Relaxed structures: Sb2Te2Se on WSe2

In the stack, the two sheets are strained by up to about 3% to share a cell.

The stack (Sb8Se18Te8W7), relaxed in r2SCAN+rVV10:
41
Lattice="8.5601 0 0 4.2801 7.4133 0 0 0 27.9974" pbc="T T F"
Se 3.665 0.703 6.976
Se 9.174 1.768 6.971
Se 6.116 2.828 6.975
Se 3.055 3.883 6.977
Se 8.558 4.945 6.979
Se 5.506 5.995 6.974
Se 11 7.06 6.969
W 5.5 1.063 8.664
W 2.447 2.117 8.668
W 7.951 3.178 8.668
W 4.889 4.234 8.67
W 10.392 5.296 8.669
W 7.335 6.353 8.674
W 4.28 7.411 8.656
Se 11.006 7.068 10.347
Se 3.67 0.706 10.367
Se 9.173 1.756 10.351
Se 6.12 2.824 10.362
Se 3.053 3.884 10.367
Se 8.561 4.942 10.371
Se 5.493 5.999 10.359
Te 4.584 2.641 14.006
Te 8.863 2.659 14.018
Te 11.01 6.326 14.024
Te 6.748 6.352 14.009
Sb 0.312 0.169 15.724
Sb 4.582 0.168 15.719
Sb 2.451 3.879 15.723
Sb 6.733 3.877 15.716
Se 2.453 1.393 17.471
Se 6.743 1.409 17.469
Se 4.589 5.122 17.47
Se 8.869 5.114 17.471
Sb 4.591 2.64 19.231
Sb 8.865 2.639 19.225
Sb 11.014 6.347 19.225
Sb 6.73 6.351 19.222
Te 0.309 0.17 20.924
Te 4.589 0.173 20.923
Te 2.453 3.877 20.923
Te 6.73 3.873 20.923
